Relaxed structures from a DFT study of Pt on Si's site in SiGe (F-43m)

They can include metastable forms and reference structures, such as a clean host or a free molecule. Learned potentials proposed many of the starting structures, and made any amorphous part.

A periodic cell (Ge128PtSi127), relaxed in HSE06:
256
Lattice="-11.1025 11.1025 11.1025 11.1025 -11.1025 11.1025 11.1025 11.1025 -11.1025" pbc="T T T"
Si 6.949 9.706 -6.949
Si 12.491 9.708 -6.936
Ge 11.103 8.317 -5.55
Ge 8.338 11.099 -5.566
Ge 8.331 5.547 -5.545
Ge 13.881 5.568 -5.508
Si 4.166 4.165 -4.166
Si 6.938 6.94 -4.165
Si 9.713 9.711 -4.166
Si 6.952 12.493 -4.19
Si 9.701 4.176 -4.123
Si 15.269 4.167 -4.138
Si 12.487 6.953 -4.136
Ge 2.775 2.778 -2.777
Ge 8.314 2.779 -2.751
Ge 13.88 2.778 -2.752
Ge 5.547 5.558 -2.774
Ge 11.098 5.564 -2.751
Ge 8.319 8.33 -2.774
Ge 5.566 11.099 -2.817
Ge 11.099 11.102 -2.777
Ge 8.317 13.877 -2.776
Ge 5.547 16.649 -2.782
Ge 2.774 19.42 -2.776
Si 4.177 12.506 -1.462
Si 4.153 1.389 -1.381
Si 9.707 1.387 -1.373
Si 15.273 1.388 -1.373
Si 1.389 4.17 -1.391
Si 6.925 4.172 -1.375
Si 12.49 4.17 -1.373
Si 4.153 6.952 -1.393
Si 9.706 6.953 -1.375
Si 6.926 9.725 -1.393
Si 9.707 12.489 -1.391
Si 6.918 15.256 -1.384
Si 4.153 18.021 -1.384
Ge 2.699 11.177 -0.149
Ge 8.316 -0.006 0.007
Ge 13.885 -0.007 0.007
Ge 19.441 -0.005 0.007
Ge 0.007 2.78 0.001
Ge 5.538 2.78 0.006
Ge 11.095 2.782 0.007
Ge 16.664 2.78 0.007
Ge 2.77 5.563 -0.001
Ge 8.303 5.575 0.006
Ge 13.883 5.561 0.007
Ge 11.098 8.339 0.006
Ge 0.014 8.359 -0.001
Ge 5.499 8.378 0
Ge 8.314 11.108 -0.001
Ge 5.518 13.864 0
Ge 2.76 16.62 0
Ge 0.005 19.417 -0.001
Si 1.387 1.387 1.388
Si 6.928 1.387 1.388
Si 12.49 1.388 1.388
Si 18.052 1.387 1.388
Si -1.378 4.172 1.387
Si 4.153 4.172 1.389
Si 9.699 4.178 1.387
Si 15.28 4.178 1.389
Si 12.49 6.95 1.388
Si 1.387 6.957 1.388
Si 6.904 6.974 1.386
Si 9.705 9.725 1.389
Si -1.296 9.806 1.409
Si 4.071 9.806 1.368
Pt 1.385 12.495 1.388
Si 6.92 12.49 1.388
Si -1.296 15.174 1.366
Si 4.071 15.174 1.409
Si 1.387 18.023 1.388
Si -1.378 20.808 1.389
Ge 0.006 -0.005 2.775
Ge 5.538 -0.005 2.77
Ge 11.095 -0.007 2.769
Ge 16.664 -0.006 2.769
Ge -2.764 2.78 2.77
Ge 2.768 2.78 2.775
Ge 8.316 2.78 2.769
Ge 13.885 2.782 2.769
Ge 0.005 5.563 2.777
Ge 5.537 5.566 2.773
Ge 11.097 5.561 2.769
Ge 8.311 8.34 2.773
Ge -2.725 8.378 2.776
Ge 2.761 8.359 2.777
Ge 5.518 11.117 2.777
Ge -2.743 13.863 2.776
Ge 8.314 13.872 2.777
Ge 0.014 16.62 2.776
Ge 5.499 16.602 2.776
Ge -2.762 19.414 2.774
Ge 2.769 19.417 2.777
Ge 0.076 11.176 2.927
Ge 2.703 13.803 2.93
Si 12.49 -1.395 4.149
Si 9.707 1.388 4.149
Si 15.273 1.387 4.149
Si 12.489 4.17 4.149
Si 6.925 -1.397 4.151
Si -1.378 1.389 4.157
Si 4.152 1.386 4.156
Si -4.15 4.172 4.151
Si 1.386 4.17 4.167
Si 6.928 4.171 4.153
Si 9.706 6.949 4.153
Si -1.378 6.952 4.169
Si 4.154 6.959 4.16
Si -4.151 9.725 4.169
Si 1.404 9.698 4.24
Si 6.918 9.724 4.16
Si -1.403 12.505 4.238
Si 4.181 12.474 4.241
Si 9.708 12.491 4.167
Si -4.143 15.256 4.16
Si 1.373 15.282 4.239
Si 6.926 15.256 4.169
Si -1.379 18.02 4.16
Si 4.153 18.029 4.169
Ge 5.547 -2.783 5.55
Ge 11.098 -2.789 5.527
Ge 16.659 -2.782 5.537
Ge 8.314 -0.004 5.527
Ge 13.88 -0.003 5.529
Ge 5.538 2.779 5.535
Ge 11.099 2.778 5.528
Ge 16.666 2.779 5.527
Ge -2.772 5.558 5.55
Ge 8.32 5.557 5.537
Ge 13.881 5.564 5.527
Ge -5.545 8.33 5.55
Ge 11.099 8.339 5.536
Ge 2.775 -0.003 5.553
Ge -0.001 2.778 5.553
Ge 2.774 5.56 5.553
Ge -0.004 8.31 5.594
Ge 5.547 8.331 5.558
Ge -2.792 11.099 5.593
Ge 2.79 11.088 5.614
Ge 8.317 11.103 5.553
Ge -5.542 13.877 5.552
Ge -0.014 13.892 5.613
Ge 5.569 13.881 5.595
Si 9.713 -6.937 6.942
Si 6.938 -4.164 6.941
Si 12.486 -4.177 6.912
Si 4.166 -1.389 6.942
Si 9.701 -1.401 6.899
Si 15.269 -1.392 6.914
Si 1.387 1.387 6.939
Si 6.924 1.384 6.911
Si 12.49 1.388 6.906
Si -1.391 4.164 6.942
Si 4.164 4.166 6.936
Si 9.71 4.167 6.913
Si 15.279 4.176 6.899
Si -4.163 6.94 6.941
Si 6.939 6.938 6.938
Si 12.493 6.953 6.911
Si -6.938 9.712 6.942
Si 9.711 9.713 6.936
Si 1.391 6.925 6.967
Si -1.392 9.711 6.965
Si 4.176 9.701 6.98
Si -4.177 12.493 6.966
Si 1.387 12.49 6.973
Si 6.953 12.487 6.967
Ge 8.339 -8.324 8.343
Ge 5.557 -5.545 8.342
Ge 11.103 -5.542 8.326
Ge 2.779 -2.764 8.343
Ge 8.33 -2.772 8.32
Ge 13.881 -2.792 8.285
Ge 5.56 0 8.326
Ge 11.088 -0.014 8.265
Ge 2.778 2.775 8.325
Ge 8.308 2.779 8.283
Ge 13.891 2.79 8.266
Ge -0.004 5.539 8.343
Ge 5.557 5.547 8.329
Ge 11.098 5.569 8.284
Ge -2.782 8.32 8.342
Ge 8.33 8.32 8.329
Ge -5.564 11.099 8.342
Ge 11.102 11.1 8.325
Ge 2.779 8.314 8.352
Ge -0.003 11.1 8.35
Ge 5.563 11.099 8.352
Si 12.474 -1.403 9.64
Si 9.696 1.372 9.637
Si 12.504 4.18 9.638
Si 9.725 -9.716 9.723
Si 6.949 -6.931 9.725
Si 4.171 -4.153 9.725
Si 9.724 -4.144 9.719
Si 1.386 -1.378 9.722
Si 6.959 -1.379 9.719
Si 4.17 1.389 9.712
Si 1.389 4.153 9.722
Si 6.951 4.153 9.709
Si -1.397 6.928 9.725
Si 4.171 6.925 9.727
Si 9.724 6.926 9.709
Si -4.175 9.706 9.725
Si 1.387 9.707 9.73
Si 6.952 9.706 9.727
Si 12.489 9.708 9.712
Ge 11.175 2.701 10.947
Ge 8.34 -5.536 11.105
Ge 5.566 -2.762 11.105
Ge 2.78 0.007 11.104
Ge 8.359 0.014 11.102
Ge -0.005 2.768 11.103
Ge 5.563 2.77 11.101
Ge -2.791 5.537 11.105
Ge 2.779 5.539 11.109
Ge 8.378 5.499 11.102
Ge -5.566 8.311 11.105
Ge -0.006 8.316 11.11
Ge 5.574 8.303 11.108
Ge -8.334 11.098 11.103
Si 6.974 -4.129 12.493
Si 4.172 -1.378 12.489
Si 1.387 1.388 12.491
Si 6.957 1.388 12.49
Si -1.398 4.153 12.489
Si 4.172 4.153 12.492
Si -4.199 6.904 12.493
Si 1.387 6.928 12.491
Si 6.974 6.904 12.488
Si -6.95 9.705 12.489
Si -1.403 9.7 12.491
Si 4.178 9.7 12.49
Ge 5.574 -5.528 13.873
Ge 2.779 -2.764 13.872
Ge -0.005 0.007 13.877
Ge 5.563 0.005 13.88
Ge 2.78 2.768 13.878
Ge -0.005 5.539 13.872
Ge 5.566 5.537 13.876
Ge -2.8 8.303 13.873
Ge 2.78 8.316 13.872
Si 4.171 -4.15 15.254
Si 1.389 -1.378 15.259
Si 4.17 1.386 15.269
Si 1.386 4.153 15.259
Si -1.397 6.925 15.254
Si 4.171 6.928 15.256
Ge 2.779 5.539 16.639
Ge 2.778 0 16.656
Ge -0.003 2.775 16.656
Ge -2.783 5.547 16.652
Si 1.387 1.388 18.042

A periodic cell (Ge128PtSi127, charge -1, net moment 1 μB), relaxed in r2SCAN:
256
Lattice="-11.0934 11.0934 11.0934 11.0934 -11.0934 11.0934 11.0934 11.0934 -11.0934" pbc="T T T"
Ge 11.097 11.084 -8.323
Si 6.944 9.694 -6.938
Si 12.479 9.69 -6.939
Ge 11.094 8.296 -5.557
Ge 8.332 11.089 -5.559
Ge 5.553 13.869 -5.552
Ge 5.548 8.319 -5.547
Si 4.157 4.166 -4.154
Si 9.708 4.155 -4.155
Si 6.936 6.932 -4.162
Si 12.484 6.923 -4.159
Si 4.164 9.711 -4.162
Si 9.711 9.695 -4.171
Si 6.95 12.481 -4.176
Si 15.266 4.161 -4.147
Ge 2.771 2.778 -2.766
Ge 8.313 2.776 -2.767
Ge 13.871 2.773 -2.768
Ge 11.092 5.545 -2.77
Ge 5.541 5.559 -2.768
Ge 2.765 8.349 -2.762
Ge 8.321 8.32 -2.774
Ge 13.864 8.316 -2.773
Ge 5.565 11.098 -2.792
Ge 11.094 11.088 -2.782
Ge 5.545 16.63 -2.772
Ge 2.773 19.389 -2.761
Si 4.151 1.386 -1.377
Si 9.699 1.384 -1.383
Si 15.26 1.388 -1.381
Si 1.389 4.172 -1.38
Si 6.927 4.166 -1.383
Si 12.479 4.157 -1.384
Si 9.706 6.934 -1.385
Si 15.251 6.933 -1.382
Si 4.156 6.957 -1.382
Si 6.934 9.712 -1.39
Si 1.392 9.768 -1.369
Si 4.183 12.488 -1.41
Si 4.141 17.981 -1.367
Si 1.387 20.784 -1.38
Ge 13.869 0.001 0.002
Ge 19.422 -0.007 0.007
Ge 0.011 2.78 0.012
Ge 5.54 2.778 0.003
Ge 11.088 2.773 0.001
Ge 16.648 2.775 0.004
Ge 13.865 5.544 0.002
Ge 2.77 5.568 0.004
Ge 8.313 5.554 0.003
Ge 11.094 8.321 0.001
Ge 0.004 8.366 0.005
Ge 5.534 8.351 0.009
Ge 8.323 11.096 -0.001
Ge 2.76 11.205 0.008
Ge 5.551 13.865 0.002
Ge 2.755 16.567 0.019
Ge 0.003 19.39 0.004
Si 9.704 -1.387 1.387
Si 15.256 -1.388 1.387
Si 1.386 1.384 1.387
Si 6.925 1.385 1.386
Si 12.48 1.388 1.387
Si 18.035 1.385 1.389
Si -1.381 4.172 1.39
Si 4.154 4.172 1.385
Si 9.701 4.163 1.387
Si 15.258 4.162 1.388
Si 6.926 6.95 1.384
Si 12.48 6.933 1.387
Si 1.386 6.966 1.387
Si 9.709 9.709 1.386
Si -1.367 9.769 1.394
Si 4.138 9.771 1.381
Si 6.938 12.48 1.391
Pt 1.387 12.622 1.388
Si 4.149 15.192 1.429
Si 1.386 17.99 1.387
Si -1.381 20.784 1.388
Ge 13.867 -2.773 2.773
Ge 5.537 -0.007 2.767
Ge 11.091 0.001 2.773
Ge 16.649 -0.006 2.773
Ge -2.767 2.778 2.772
Ge 2.762 2.78 2.763
Ge 8.311 2.775 2.77
Ge 13.871 2.773 2.773
Ge 11.094 5.544 2.772
Ge 0.003 5.568 2.771
Ge 5.538 5.564 2.77
Ge -2.762 8.35 2.766
Ge 8.326 8.321 2.774
Ge 2.768 8.366 2.77
Ge 5.561 11.098 2.793
Ge 0.011 11.204 2.765
Ge 0.019 16.567 2.756
Ge 5.545 16.622 2.774
Ge -2.762 19.389 2.773
Ge 2.769 19.39 2.771
Ge 2.876 13.736 2.881
Si 4.137 1.383 4.138
Si 1.38 9.769 4.143
Si -1.368 17.981 4.142
Si 15.253 -4.16 4.16
Si 6.927 -1.393 4.153
Si 12.481 -1.384 4.158
Si -1.378 1.386 4.152
Si 9.7 1.388 4.156
Si 15.261 1.384 4.158
Si -4.154 4.166 4.158
Si 1.384 4.172 4.155
Si 6.921 4.167 4.151
Si 12.481 4.158 4.158
Si 9.708 6.933 4.156
Si -1.383 6.957 4.157
Si 4.15 6.96 4.151
Si -4.162 9.712 4.165
Si 6.946 9.706 4.165
Si -1.41 12.487 4.185
Si 1.428 15.194 4.153
Si 4.161 18.01 4.162
Si 4.269 12.477 4.272
Ge 5.543 -2.781 5.544
Ge 11.093 -2.773 5.54
Ge 2.766 -0.007 5.538
Ge 8.308 -0.001 5.535
Ge 13.868 0.003 5.544
Ge 0.002 2.778 5.541
Ge 5.51 2.777 5.511
Ge 11.089 2.773 5.542
Ge 8.315 5.55 5.538
Ge 13.868 5.545 5.544
Ge -2.769 5.559 5.542
Ge 2.769 5.563 5.539
Ge -5.548 8.32 5.549
Ge 0.008 8.349 5.537
Ge 5.548 8.326 5.549
Ge 11.096 8.316 5.548
Ge -2.772 16.63 5.546
Ge 2.773 16.623 5.548
Ge 8.329 -5.544 5.552
Ge 13.865 -5.54 5.552
Ge -2.793 11.098 5.567
Ge 2.792 11.097 5.564
Ge 8.331 11.092 5.559
Ge -5.552 13.869 5.554
Ge 0.001 13.865 5.553
Ge 5.623 13.873 5.624
Si 9.716 -6.926 6.946
Si 6.935 -4.16 6.936
Si 12.482 -4.145 6.94
Si 4.153 -1.393 6.928
Si 9.702 -1.388 6.919
Si 1.385 1.385 6.926
Si 6.881 1.385 6.882
Si 12.476 1.386 6.928
Si -1.384 4.166 6.928
Si 4.15 4.167 6.922
Si 9.694 4.16 6.922
Si 15.252 4.155 6.929
Si -4.163 6.932 6.937
Si 1.384 6.948 6.928
Si 6.931 6.934 6.932
Si 12.476 6.923 6.934
Si -6.938 9.695 6.945
Si -1.391 9.711 6.936
Si 4.164 9.706 6.948
Si 9.713 9.701 6.94
Si 1.39 12.48 6.94
Si -4.177 12.48 6.951
Si 6.985 12.479 6.986
Ge 8.244 2.78 8.244
Ge 5.551 -5.543 8.331
Ge 11.097 -5.53 8.329
Ge 8.318 -2.768 8.319
Ge 5.535 -0.001 8.309
Ge 11.074 0.003 8.303
Ge -2.769 2.776 8.314
Ge 2.769 2.775 8.312
Ge 13.865 2.772 8.314
Ge 5.537 5.55 8.316
Ge 11.093 5.529 8.32
Ge 0.002 5.554 8.315
Ge -2.775 8.319 8.322
Ge 2.773 8.321 8.327
Ge 8.323 8.312 8.324
Ge -5.559 11.089 8.333
Ge -0.002 11.096 8.324
Ge 5.558 11.092 8.332
Ge 8.356 -8.316 8.357
Si 9.597 1.382 9.597
Si 9.73 -9.71 9.73
Si 6.945 -6.926 9.717
Si 9.716 -4.134 9.717
Si 1.386 -1.387 9.706
Si 6.92 -1.388 9.703
Si -1.384 1.384 9.7
Si 4.155 1.388 9.701
Si 12.439 4.1 9.716
Si -4.157 4.155 9.709
Si 1.386 4.162 9.702
Si 6.921 4.16 9.695
Si -1.387 6.934 9.708
Si 4.156 6.932 9.71
Si 9.706 6.916 9.706
Si -4.172 9.694 9.712
Si 1.385 9.709 9.71
Si 6.939 9.701 9.714
Ge 10.991 2.639 10.987
Ge 8.328 -5.53 11.098
Ge 5.54 -2.772 11.094
Ge 2.772 0.002 11.092
Ge 8.304 0.004 11.075
Ge 0 2.772 11.089
Ge 5.542 2.772 11.09
Ge -2.771 5.545 11.093
Ge 2.772 5.544 11.095
Ge 8.322 5.527 11.094
Ge -5.558 8.296 11.095
Ge 0 8.321 11.095
Ge 5.549 8.315 11.097
Ge -8.324 11.084 11.098
Ge -2.783 11.088 11.095
Si 9.719 4.097 12.44
Si 6.94 -4.145 12.483
Si 4.158 -1.384 12.482
Si 1.386 1.388 12.481
Si 6.928 1.386 12.477
Si -1.385 4.157 12.48
Si 4.158 4.157 12.481
Si -4.161 6.922 12.485
Si 1.386 6.933 12.481
Si 6.935 6.921 12.477
Si -6.94 9.69 12.48
Ge 5.552 -5.539 13.865
Ge 2.772 -2.772 13.867
Ge 0.001 0.002 13.869
Ge 5.544 0.003 13.869
Ge -2.769 2.773 13.872
Ge 2.773 2.772 13.872
Ge 8.316 2.771 13.866
Ge 0.001 5.544 13.866
Ge 5.544 5.544 13.869
Ge -2.775 8.316 13.864
Si 4.16 -4.159 15.253
Si 1.386 -1.387 15.256
Si -1.383 1.388 15.26
Si 4.157 1.384 15.261
Si -4.149 4.16 15.266
Si 1.387 4.162 15.259
Si 6.93 4.155 15.252
Si -1.383 6.932 15.252
Ge 2.772 -0.006 16.65
Ge 0.003 2.775 16.649
Si 1.388 1.385 18.035
Ge 0.006 -0.007 19.423

A periodic cell (Ge128PtSi127, charge +1, net moment 1 μB), relaxed in DD-r2SCAN (7.7% exact exchange):
256
Lattice="-11.0769 11.0769 11.0769 11.0769 -11.0769 11.0769 11.0769 11.0769 -11.0769" pbc="T T T"
Si 9.693 9.689 -9.69
Ge 11.075 11.074 -8.306
Si 6.924 9.69 -6.922
Si 12.459 9.689 -6.924
Si 9.689 12.462 -6.92
Ge 5.538 8.308 -5.537
Ge 11.076 8.301 -5.542
Ge 8.303 11.074 -5.534
Ge 5.539 13.848 -5.541
Si 6.921 6.925 -4.152
Si 12.457 6.918 -4.155
Si 9.692 9.69 -4.155
Si 4.151 4.157 -4.149
Si 9.689 4.157 -4.148
Si 15.236 4.153 -4.144
Si 6.918 12.468 -4.149
Ge 2.769 2.769 -2.767
Ge 8.306 2.771 -2.766
Ge 13.848 2.77 -2.762
Ge 5.536 5.543 -2.767
Ge 11.076 5.539 -2.766
Ge 2.771 8.32 -2.763
Ge 8.306 8.308 -2.769
Ge 13.845 8.304 -2.772
Ge 5.531 11.073 -2.761
Ge 5.538 16.613 -2.769
Ge 2.769 19.378 -2.765
Si 4.156 1.385 -1.387
Si 9.688 1.385 -1.381
Si 15.233 1.384 -1.38
Si 1.385 4.154 -1.383
Si 6.919 4.157 -1.382
Si 12.46 4.154 -1.381
Si 4.148 6.931 -1.379
Si 9.69 6.926 -1.382
Si 15.227 6.921 -1.383
Si 6.924 9.698 -1.38
Si 12.459 9.69 -1.387
Si 4.146 12.492 -1.375
Si 1.381 15.214 -1.383
Si 4.15 17.988 -1.381
Ge 8.304 -0.002 0.001
Ge 13.847 0 0.001
Ge 19.387 -0.002 0.004
Ge 0.004 2.77 0.005
Ge 5.537 2.769 0
Ge 11.073 2.77 0.001
Ge 16.618 2.769 0.003
Ge 2.768 5.54 0.001
Ge 8.303 5.543 -0.001
Ge 13.845 5.538 0.002
Ge 5.534 8.318 -0.002
Ge 11.078 8.307 0
Ge 2.759 11.087 0.016
Ge 8.314 11.079 0.001
Ge 5.552 13.85 0.006
Ge 2.761 16.597 0.009
Ge 0.001 19.381 0.002
Si 15.232 -1.386 1.386
Si 1.384 1.383 1.385
Si 6.92 1.384 1.384
Si 12.461 1.386 1.385
Si 18.002 1.384 1.386
Si -1.384 4.154 1.386
Si 4.152 4.154 1.384
Si 9.688 4.156 1.386
Si 15.234 4.156 1.384
Si 1.384 6.925 1.385
Si 6.919 6.93 1.391
Si 12.461 6.923 1.385
Si 4.152 9.708 1.414
Si 9.696 9.692 1.385
Pt 1.384 12.548 1.385
Si 6.933 12.461 1.388
Si 4.157 15.217 1.387
Si 1.384 17.995 1.385
Ge 13.845 -2.769 2.768
Ge 5.535 -0.002 2.766
Ge 11.075 0 2.768
Ge 16.618 -0.002 2.769
Ge -2.769 2.769 2.77
Ge 2.765 2.77 2.765
Ge 8.304 2.769 2.767
Ge 13.849 2.77 2.769
Ge 0 5.54 2.769
Ge 5.537 5.539 2.768
Ge 11.077 5.538 2.768
Ge -2.766 8.318 2.771
Ge 2.772 8.303 2.772
Ge 8.314 8.307 2.77
Ge 13.844 8.307 2.769
Ge 0.009 11.087 2.754
Ge 5.56 11.078 2.783
Ge 2.848 13.804 2.842
Ge 0.007 16.597 2.761
Ge -2.766 19.378 2.77
Ge 2.768 19.381 2.768
Si 6.918 -1.388 4.148
Si 4.144 1.381 4.145
Si 9.689 1.384 4.15
Si -1.38 6.931 4.149
Si 1.412 9.711 4.149
Si -1.378 12.492 4.145
Si 4.153 -4.155 4.153
Si 15.227 -4.151 4.156
Si 12.461 -1.384 4.151
Si 15.234 1.385 4.151
Si -4.151 4.157 4.152
Si 1.383 4.154 4.153
Si 6.92 4.153 4.151
Si 12.462 4.154 4.151
Si 4.158 6.92 4.159
Si 9.695 6.921 4.153
Si 6.937 9.686 4.163
Si 4.217 12.445 4.216
Si 1.387 15.214 4.153
Si -1.382 17.988 4.15
Ge 8.314 -5.536 5.542
Ge 13.846 -5.533 5.544
Ge 5.538 -2.77 5.539
Ge 11.076 -2.769 5.533
Ge 2.765 -0.002 5.535
Ge 8.301 0 5.53
Ge 13.845 0.002 5.533
Ge -0.001 2.769 5.537
Ge 5.522 2.771 5.522
Ge 11.074 2.77 5.532
Ge -2.768 5.543 5.537
Ge 2.767 5.539 5.537
Ge 8.304 5.541 5.533
Ge 13.846 5.539 5.536
Ge -5.538 8.308 5.539
Ge -0.002 8.32 5.533
Ge 5.541 8.308 5.541
Ge 11.076 8.304 5.541
Ge -2.763 11.073 5.531
Ge 8.317 11.076 5.545
Ge 0.005 13.849 5.55
Ge -2.77 16.613 5.539
Ge 2.779 16.61 5.54
Ge 2.782 11.079 5.558
Ge 5.58 13.856 5.58
Si 9.695 -6.924 6.926
Si 6.921 -4.156 6.922
Si 12.455 -4.146 6.928
Si 4.147 -1.388 6.919
Si 9.683 -1.39 6.91
Si 15.226 -1.378 6.923
Si 1.383 1.384 6.92
Si 6.897 1.378 6.898
Si 12.458 1.384 6.914
Si -1.382 4.157 6.919
Si 4.15 4.153 6.921
Si 9.686 4.153 6.914
Si 15.233 4.157 6.918
Si -4.153 6.925 6.922
Si 1.39 6.931 6.918
Si 6.924 6.921 6.925
Si 12.465 6.918 6.925
Si -6.923 9.69 6.925
Si -1.381 9.698 6.923
Si 4.162 9.686 6.936
Si 9.698 9.689 6.928
Si -4.15 12.468 6.918
Si 1.387 12.461 6.932
Si 6.948 12.455 6.949
Ge 8.323 -8.305 8.324
Ge 5.541 -5.536 8.314
Ge 11.078 -5.538 8.309
Ge 8.304 -2.769 8.306
Ge 0.001 -0.002 8.304
Ge 5.528 0 8.301
Ge 11.063 0.002 8.288
Ge -2.766 2.771 8.306
Ge 2.766 2.769 8.305
Ge 8.265 2.779 8.267
Ge 13.84 2.772 8.297
Ge -0.001 5.544 8.303
Ge 5.531 5.541 8.305
Ge 11.066 5.533 8.307
Ge -2.77 8.308 8.307
Ge 2.769 8.308 8.313
Ge 8.307 8.307 8.308
Ge -5.535 11.074 8.304
Ge 0 11.079 8.314
Ge 5.544 11.077 8.317
Si 9.628 1.368 9.63
Si 9.701 -9.696 9.702
Si 6.925 -6.924 9.696
Si 9.687 -4.156 9.688
Si 6.908 -1.391 9.684
Si 12.433 -1.366 9.698
Si -1.381 1.385 9.689
Si 4.148 1.384 9.69
Si -4.147 4.157 9.689
Si 1.385 4.157 9.688
Si 6.912 4.153 9.687
Si -1.382 6.926 9.69
Si 4.152 6.922 9.696
Si 9.692 6.922 9.693
Si -9.691 9.689 9.694
Si -4.156 9.69 9.692
Si 1.384 9.693 9.696
Si 6.927 9.689 9.698
Ge 10.997 2.727 11.005
Ge 8.308 -5.538 11.079
Ge 5.531 -2.77 11.077
Ge 11.073 -2.774 11.074
Ge 2.767 -0.001 11.075
Ge 8.285 0.001 11.063
Ge 0.001 2.771 11.074
Ge 5.53 2.77 11.075
Ge -2.766 5.54 11.076
Ge 2.767 5.538 11.078
Ge 8.303 5.535 11.067
Ge -5.542 8.301 11.077
Ge 0 8.308 11.078
Ge 5.539 8.305 11.077
Ge -8.306 11.074 11.076
Si 9.693 -1.369 12.433
Si 6.926 -4.147 12.456
Si 4.149 -1.384 12.462
Si 1.384 1.386 12.462
Si 6.912 1.384 12.458
Si 9.688 4.14 12.46
Si -1.381 4.154 12.46
Si 4.15 4.154 12.463
Si -4.154 6.919 12.458
Si 1.384 6.923 12.462
Si 6.922 6.919 12.466
Si -6.925 9.689 12.46
Si -1.387 9.691 12.46
Ge 5.542 -5.534 13.847
Ge 0.001 -0.001 13.848
Ge 5.531 0.002 13.846
Ge -2.762 2.77 13.849
Ge 2.768 2.771 13.85
Ge 8.294 2.773 13.841
Ge 0.001 5.538 13.846
Ge 5.534 5.54 13.847
Ge -2.771 8.305 13.847
Ge -5.535 5.535 13.856
Si 4.155 -4.151 15.229
Si 1.386 -1.387 15.233
Si 6.921 -1.379 15.227
Si -1.38 1.384 15.234
Si 4.15 1.385 15.234
Si -4.144 4.153 15.236
Si 1.383 4.157 15.235
Si 6.915 4.157 15.234
Si -1.384 6.922 15.228
Ge 2.768 -0.002 16.619
Ge 0.003 2.769 16.619
Ge 5.534 2.771 16.617
Si 1.385 1.384 18.003
Ge 0.003 -0.002 19.389
